Relaxed point defects in K5AgO2S (P4/mmm)

Each is one defect in a periodic cell, named by the atoms that it adds and removes. Nearby atoms may have rearranged, and its site needn't be the most stable one. Unless it was free, the lattice is the bulk crystal's, which may come from another functional.

One Ag vacancy (Ag7K40O16S8, net moment 1 μB), relaxed in r2SCAN+rVV10:
71
Lattice="0 10.3328 -9.1139 10.3328 0 -9.1139 0 -20.6656 0" pbc="T T T"
Ag 5.173 0 -13.671
O 5.161 -10.333 -11.67
O 5.166 -5.166 -11.669
O 5.172 0 -11.67
O 5.166 5.166 -11.669
K 7.75 -15.503 -11.288
K 5.163 -12.916 -11.288
K 2.581 -10.333 -11.283
K 7.762 -10.333 -11.346
K 5.163 -7.75 -11.288
K 2.583 -5.17 -11.288
K 7.75 -5.163 -11.288
K 5.17 -2.583 -11.288
K 2.571 0 -11.346
K 7.752 0 -11.283
K 5.17 2.583 -11.288
K 2.583 5.17 -11.288
S 7.749 -18.082 -9.103
S 2.583 -12.916 -9.103
S 7.749 -12.916 -9.125
K 5.166 -10.333 -9.114
S 2.583 -7.749 -9.103
S 7.749 -7.749 -9.125
K 5.166 -5.166 -9.114
S 2.583 -2.583 -9.125
S 7.749 -2.583 -9.103
K 0 0 -9.111
K 5.166 0 -9.114
S 2.583 2.583 -9.125
K 5.166 5.166 -9.114
K 7.75 -15.496 -6.94
K 5.17 -12.916 -6.94
K 2.571 -10.333 -6.881
K 7.752 -10.333 -6.945
K 0 -7.762 -6.881
K 5.17 -7.75 -6.94
K 2.583 -5.163 -6.94
K 7.75 -5.17 -6.94
K 0 -2.581 -6.945
K 5.163 -2.583 -6.94
K 2.581 0 -6.945
K 7.762 0 -6.881
K 0 2.581 -6.945
K 5.163 2.583 -6.94
K 2.583 5.163 -6.94
K 0 7.762 -6.881
O 5.166 -15.499 -6.559
O 0 -10.333 -6.6
O 5.172 -10.333 -6.558
O 0 -5.161 -6.558
O 5.166 -5.166 -6.559
O 0 0 -6.561
O 5.161 0 -6.558
O 0 5.161 -6.558
Ag 5.166 -15.499 -4.557
Ag 0 -5.159 -4.557
Ag 5.166 -5.166 -4.557
Ag 0 0 -4.557
Ag 5.159 0 -4.557
Ag 0 5.159 -4.557
O 0 -15.505 -2.556
O 0 -5.161 -2.556
O 0 0 -2.553
O 0 -10.333 -2.513
K 0 -18.084 -2.169
K 0 -12.904 -2.232
K 0 -7.762 -2.232
K 0 -2.581 -2.169
K 0 -15.499 0
K 0 -5.166 0
K 0 0 -0.003

N in place of one O atom (Ag6K30NO11S6, charge +1, atomic moments summing to 1.6 μB), relaxed in r2SCAN+rVV10:
54
Lattice="-5.1664 10.3328 0 -5.1664 -5.1664 -9.1139 -5.1664 -5.1664 9.1139" pbc="T T T"
K -5.161 -2.507 -6.984
K -10.33 2.505 -6.995
K -7.747 0 -6.931
N -10.329 5.165 -6.434
Ag -10.332 0.027 -4.564
Ag -5.162 -0.028 -4.564
Ag -10.332 5.165 -4.514
O -10.324 -5.156 -2.576
O -10.331 0.019 -2.578
O -5.163 -0.023 -2.578
O -10.332 5.164 -2.586
O -5.172 5.153 -2.575
K -10.339 -2.571 -2.199
K -12.912 -0.008 -2.198
K -7.747 0 -2.199
K -2.582 -0.001 -2.195
K -5.152 2.567 -2.201
K -7.774 -5.164 -2.111
K -5.163 -2.565 -2.103
K -10.335 2.561 -2.104
K -7.723 5.161 -2.115
K -10.353 -5.117 -0.013
S -12.943 -2.551 0.035
S -7.742 -2.591 -0.008
K -10.28 -0.034 -0.012
K -5.213 0.034 -0.012
S -2.547 2.547 0.035
S -12.941 2.555 0.028
S -7.751 2.59 -0.008
K -5.146 5.108 -0.012
K -10.329 5.165 0.029
S -7.723 7.769 0.027
K -12.836 -0.003 2.129
K -2.655 -0.01 2.126
K -7.742 -5.154 2.185
K -10.3 -2.592 2.189
K -5.194 -2.586 2.194
K -7.746 0.003 2.177
K -10.306 2.584 2.196
K -5.185 2.59 2.193
K -7.753 5.152 2.189
O -10.33 -5.171 2.56
O -10.328 -0.007 2.561
O -5.162 0.005 2.56
O -10.331 5.165 2.555
O -5.164 5.17 2.56
Ag -10.331 5.164 4.542
Ag -10.346 -0.01 4.552
Ag -5.146 0.007 4.551
O -10.33 5.164 6.529
K -5.175 -2.577 6.899
K -7.748 0.001 6.935
K -10.32 2.574 6.91
K -5.158 -5.156 9.028

N in place of one O atom (Ag12K60NO23S12, charge -1), relaxed in r2SCAN+rVV10:
108
Lattice="5.1664 10.3328 -9.1139 5.1664 10.3328 9.1139 15.4992 0 0" pbc="T T T"
K 10.32 10.331 -9.087
K 15.514 10.334 -9.086
K 20.669 10.347 -9.02
K 7.779 10.34 -6.885
K 12.917 10.334 -6.932
K 18.056 10.313 -6.884
O 10.371 10.337 -6.522
O 15.463 10.329 -6.522
N 5.167 10.333 -6.378
Ag 10.327 5.179 -4.533
Ag 15.497 5.173 -4.528
Ag 10.373 10.335 -4.528
Ag 15.46 10.331 -4.528
Ag 10.335 15.495 -4.528
Ag 15.506 15.487 -4.533
Ag 5.167 10.332 -4.439
O 5.17 5.152 -2.534
O 10.326 5.178 -2.541
O 15.498 5.176 -2.536
O 10.347 10.332 -2.534
O 15.486 10.334 -2.534
O 10.335 15.492 -2.536
O 15.507 15.488 -2.541
O 20.662 15.513 -2.534
O 5.167 10.333 -2.365
K 5.168 2.58 -2.153
K 10.325 2.594 -2.164
K 12.915 5.192 -2.16
K 18.087 5.2 -2.163
K 5.163 7.774 -2.234
K 7.724 10.33 -2.237
K 18.108 10.336 -2.236
K 20.669 12.891 -2.232
K 7.746 15.466 -2.164
K 12.918 15.477 -2.161
K 15.509 18.072 -2.165
K 20.663 18.086 -2.153
K 15.503 2.589 -2.126
K 7.742 5.195 -2.138
K 10.304 7.76 -2.149
K 15.52 7.761 -2.146
K 12.916 10.333 -2.14
K 10.312 12.906 -2.148
K 15.528 12.906 -2.149
K 18.091 15.47 -2.137
K 10.328 18.079 -2.115
S 2.613 2.611 -0.007
S 7.755 2.582 0.018
S 12.877 2.615 -0.012
K 5.146 5.195 0.024
K 10.335 5.158 0.026
K 15.507 5.176 0.032
S 18.061 7.737 0.048
S 12.913 7.755 0.024
K 10.286 10.328 0.02
K 15.546 10.339 0.02
S 7.772 12.929 0.048
S 12.918 12.911 0.024
K 10.325 15.484 0.031
K 15.495 15.509 0.025
K 20.688 15.472 0.024
S 12.96 18.051 -0.012
S 18.078 18.085 0.018
S 23.215 18.052 -0.006
S 7.774 7.731 0.052
K 5.167 10.332 0.091
S 18.058 12.935 0.052
K 5.145 2.583 2.203
K 10.366 2.572 2.208
K 15.484 2.62 2.234
K 2.574 5.14 2.218
K 7.749 5.149 2.204
K 12.919 5.15 2.206
K 5.161 7.75 2.21
K 10.342 7.734 2.199
K 15.502 7.773 2.201
K 7.746 10.329 2.21
K 12.916 10.333 2.182
K 18.086 10.338 2.21
K 10.331 12.894 2.202
K 15.49 12.932 2.198
K 20.672 12.917 2.208
K 12.913 15.517 2.206
K 18.083 15.516 2.203
K 23.258 15.528 2.219
K 10.35 18.046 2.223
K 15.471 18.093 2.207
K 20.684 18.083 2.203
O 5.165 5.167 2.594
O 10.335 5.155 2.589
O 15.493 5.221 2.594
O 10.335 10.312 2.593
O 15.498 10.355 2.593
O 10.339 15.447 2.594
O 15.498 15.511 2.589
O 20.667 15.5 2.593
O 5.167 10.334 2.652
Ag 15.491 5.214 4.587
Ag 5.166 10.333 4.638
Ag 10.339 10.318 4.585
Ag 15.494 10.348 4.585
Ag 10.341 15.453 4.587
O 5.167 10.333 6.63
O 10.337 10.325 6.577
O 15.497 10.341 6.577
K 7.748 10.334 6.981
K 12.917 10.333 6.974
K 18.085 10.329 6.983

N in place of one O atom (Ag12K60NO23S12, atomic moments summing to 0.8 μB), relaxed in r2SCAN+rVV10:
108
Lattice="5.1664 10.3328 -9.1139 5.1664 10.3328 9.1139 15.4992 0 0" pbc="T T T"
K 10.327 10.33 -9.112
K 7.754 10.339 -6.913
K 12.916 10.334 -6.931
K 18.078 10.321 -6.915
O 10.326 10.335 -6.547
O 15.507 10.332 -6.547
N 5.166 10.332 -6.444
Ag 10.332 5.172 -4.554
Ag 15.499 5.171 -4.554
Ag 10.33 10.332 -4.553
Ag 15.502 10.335 -4.553
Ag 10.333 15.497 -4.554
Ag 15.5 15.495 -4.554
Ag 5.166 10.332 -4.489
O 5.167 5.161 -2.56
O 10.332 5.168 -2.561
O 15.499 5.174 -2.561
O 10.33 10.329 -2.561
O 15.502 10.337 -2.561
O 10.333 15.494 -2.561
O 15.501 15.498 -2.561
O 20.665 15.504 -2.56
O 5.166 10.332 -2.497
K 5.169 2.582 -2.172
K 10.329 2.585 -2.174
K 15.499 2.59 -2.183
K 2.586 5.17 -2.175
K 7.748 5.164 -2.177
K 12.914 5.168 -2.18
K 5.167 7.749 -2.181
K 10.331 7.748 -2.172
K 15.503 7.757 -2.179
K 12.916 10.333 -2.172
K 10.329 12.91 -2.18
K 15.501 12.919 -2.172
K 20.664 12.917 -2.18
K 7.747 15.495 -2.176
K 12.919 15.498 -2.18
K 18.084 15.501 -2.176
K 10.333 18.078 -2.176
K 15.505 18.08 -2.175
K 20.663 18.084 -2.172
K 7.746 10.332 -2.148
K 18.086 10.334 -2.148
K 10.338 0.001 0.001
S 2.582 2.58 0.005
S 7.748 2.582 0.009
S 12.915 2.581 0.004
K 5.172 5.163 0.003
K 10.328 5.164 0.003
K 15.498 5.225 -0.002
S 7.758 7.74 0.011
S 18.073 7.746 0.007
S 12.917 7.75 0.001
K 5.166 10.333 0.03
K 10.333 10.323 0.004
K 15.498 10.344 0.004
S 7.759 12.919 0.007
S 12.914 12.917 0
S 18.074 12.926 0.011
K 10.333 15.438 -0.003
K 15.503 15.504 0.002
K 20.662 15.505 0.004
S 12.922 18.085 0.003
S 18.084 18.086 0.009
S 23.248 18.087 0.004
K 15.489 2.676 2.131
K 10.342 17.992 2.121
K 5.167 2.587 2.181
K 10.335 2.583 2.178
K 7.75 5.162 2.185
K 12.913 5.181 2.185
K 18.082 5.181 2.184
K 5.164 7.75 2.182
K 10.335 7.74 2.181
K 15.501 7.778 2.176
K 7.748 10.33 2.181
K 12.916 10.334 2.185
K 18.083 10.337 2.182
K 10.331 12.891 2.177
K 15.496 12.927 2.181
K 20.667 12.918 2.182
K 7.75 15.485 2.185
K 12.919 15.487 2.185
K 18.082 15.504 2.184
K 15.5 18.083 2.178
K 20.664 18.079 2.18
O 5.166 5.168 2.567
O 10.333 5.161 2.567
O 15.497 5.22 2.566
O 5.166 10.334 2.577
O 10.333 10.316 2.569
O 15.499 10.352 2.569
O 10.335 15.449 2.566
O 15.499 15.506 2.567
O 20.666 15.5 2.568
Ag 15.498 5.2 4.561
Ag 5.167 10.334 4.565
Ag 10.335 10.323 4.561
Ag 15.498 10.344 4.562
Ag 10.334 15.468 4.56
O 5.167 10.333 6.554
O 10.335 10.331 6.554
O 15.498 10.335 6.554
K 7.752 10.333 6.935
K 12.917 10.333 6.945
K 18.081 10.33 6.936
K 5.17 10.342 9.09
